Relaxed surfaces of GaFe9 (P4/m)

Miller indices refer to the conventional cell with roughly a = 6.4 Å, c = 2.9 Å. A slab's termination, or an adsorbate's site, needn't be the most stable one. Unless it was free, the lattice is the bulk crystal's, which may come from another functional.

A (001) slab (72 Fe and 8 Ga atoms, net moment 194.7 μB), relaxed in r2SCAN:
80
Lattice="6.3659 0 0 0 12.7318 0 0 0 25.8597" pbc="T T F"
Fe 1.937 7.226 7.148
Fe 4.429 11.871 7.148
Fe 5.76 8.412 7.153
Fe 3.183 9.549 7.225
Fe 0.606 10.685 7.153
Ga 0.076 0.142 8.3
Ga 6.29 6.224 8.3
Fe 3.862 1.233 8.542
Fe 2.503 5.132 8.542
Fe 3.891 7.588 8.531
Fe 2.474 11.51 8.531
Fe 1.299 2.53 8.615
Fe 5.067 3.835 8.615
Fe 1.271 8.908 8.605
Fe 5.095 10.19 8.605
Fe 1.937 0.677 9.993
Fe 5.734 1.941 9.969
Fe 3.183 3.183 9.996
Fe 0.632 4.425 9.969
Fe 4.429 5.689 9.993
Fe 1.935 6.975 9.983
Fe 5.732 8.257 10.008
Fe 3.183 9.549 10.037
Fe 0.634 10.841 10.008
Fe 4.431 12.123 9.983
Ga 6.364 0.027 11.469
Fe 3.853 1.282 11.47
Fe 1.271 2.532 11.475
Fe 5.094 3.834 11.475
Fe 2.512 5.084 11.47
Ga 0.002 6.339 11.469
Fe 3.849 7.621 11.458
Fe 1.274 8.88 11.461
Fe 5.092 10.217 11.461
Fe 2.517 11.476 11.458
Fe 1.957 0.651 12.936
Fe 3.183 3.183 12.939
Fe 4.409 5.715 12.936
Fe 1.957 7.017 12.923
Fe 5.719 8.319 12.909
Fe 3.183 9.549 12.92
Fe 0.647 10.778 12.909
Fe 4.409 12.081 12.923
Fe 5.719 1.954 12.951
Fe 0.647 4.412 12.951
Fe 3.849 1.255 14.402
Fe 1.274 2.514 14.399
Fe 5.092 3.851 14.399
Fe 2.517 5.111 14.402
Ga 6.364 6.393 14.391
Fe 3.853 7.648 14.39
Fe 1.271 8.898 14.384
Fe 5.094 10.2 14.384
Fe 2.512 11.45 14.39
Ga 0.002 12.705 14.391
Fe 3.183 3.183 15.822
Fe 1.935 0.609 15.876
Fe 5.732 1.891 15.852
Fe 0.634 4.475 15.852
Fe 4.431 5.757 15.876
Fe 1.937 7.043 15.867
Fe 5.734 8.307 15.891
Fe 3.183 9.549 15.864
Fe 0.632 10.791 15.891
Fe 4.429 12.055 15.867
Fe 1.299 8.896 17.245
Fe 5.067 10.201 17.245
Fe 3.891 1.222 17.328
Fe 1.271 2.542 17.255
Fe 5.095 3.824 17.255
Fe 2.474 5.144 17.328
Fe 3.862 7.599 17.318
Fe 2.503 11.498 17.318
Ga 0.076 6.507 17.559
Ga 6.29 12.59 17.559
Fe 3.183 3.183 18.634
Fe 1.937 0.86 18.712
Fe 5.76 2.046 18.707
Fe 0.606 4.32 18.707
Fe 4.429 5.506 18.712
